Relaxed structures: In0.375Ga0.625As0.875Sb0.125/Al0.1875Ga0.8125As0.5625Sb0.4375 on InP(001)

Each layer is strained to the substrate's lattice, and an alloy is one quasirandom cell.

A superlattice of the two layers (Al4As35Ga35In9Sb13), relaxed in r2SCAN:
96
Lattice="8.3226 0 0 0 8.3226 0 0 0 35.0709" pbc="T T T"
In 0.02 0.083 0.793
In 8.312 4.089 0.811
In 4.144 0.01 0.875
Ga 4.181 4.145 0.853
As 2.179 4.139 2.308
As 6.151 4.139 2.305
As 2.062 0.028 2.448
As 6.264 0.027 2.387
Ga 6.233 6.221 3.65
Ga 6.213 2.108 3.726
Ga 2.103 6.207 3.709
Ga 2.121 2.123 3.785
As 8.296 6.145 4.997
As 8.292 2.188 5.073
As 4.203 6.242 5.071
As 4.204 2.08 5.177
Ga 4.25 4.203 6.494
Ga 8.221 4.203 6.487
Ga 4.25 8.278 6.505
In 8.242 8.295 6.511
As 6.234 4.252 7.949
Sb 2.073 4.234 7.955
Sb 2.187 8.242 8.085
As 6.136 8.224 8.065
In 6.196 2.114 9.499
Ga 6.199 6.198 9.489
In 2.116 2.123 9.706
Ga 2.11 6.19 9.658
As 8.282 6.233 10.89
As 4.192 6.123 11.018
As 8.263 2.073 11.096
As 4.215 2.194 11.219
Ga 4.18 4.209 12.603
In 8.306 4.213 12.566
In 4.186 8.27 12.567
In 8.293 8.255 12.571
As 2.168 4.196 14.057
As 6.154 4.199 14.065
As 2.083 8.297 14.124
As 6.236 8.292 14.176
Ga 2.098 2.096 15.425
Ga 6.226 2.121 15.42
Ga 2.111 6.234 15.494
Ga 6.211 6.206 15.498
As 4.175 2.09 16.813
As 8.311 2.111 16.777
As 8.313 6.215 16.82
As 4.171 6.234 16.899
Al 8.229 0.009 18.117
Ga 4.245 0.034 18.203
Ga 4.163 4.129 18.234
Ga 8.32 4.154 18.195
Sb 2.058 0.02 19.64
As 6.269 0.025 19.619
As 2.064 4.131 19.585
As 6.257 4.144 19.58
Ga 6.249 6.216 20.944
Ga 6.312 2.119 21.025
Ga 2.08 6.113 21.02
Ga 1.999 2.201 21.109
As 8.301 2.161 22.513
Sb 4.173 2.133 22.575
Sb 4.181 6.178 22.557
Sb 8.308 6.195 22.551
Al 0.003 0.141 23.898
Ga 4.158 8.312 24.041
Ga 8.305 4.064 24.108
Ga 4.178 4.157 24.233
Sb 2.04 0.03 25.548
Sb 6.281 0.026 25.542
As 2.043 4.122 25.556
As 6.281 4.123 25.554
Ga 1.967 6.142 26.976
Ga 6.354 6.126 26.961
Al 2.075 2.183 27.09
Ga 6.25 2.185 27.057
As 4.183 2.145 28.433
As 8.307 2.123 28.446
Sb 4.176 6.2 28.429
As 8.307 6.195 28.446
Al 8.233 0.004 29.757
Ga 4.263 0.118 29.825
Ga 8.315 4.154 29.873
Ga 4.173 4.064 29.964
Sb 2.081 0.029 31.269
As 6.266 0.036 31.261
As 2.055 4.115 31.278
As 6.273 4.133 31.29
Ga 6.23 6.241 32.609
Ga 6.334 2.092 32.718
Ga 2.115 6.131 32.669
Ga 1.982 2.175 32.791
As 8.306 2.097 34.192
Sb 4.171 2.165 34.239
Sb 0 6.237 34.159
Sb 4.182 6.155 34.252
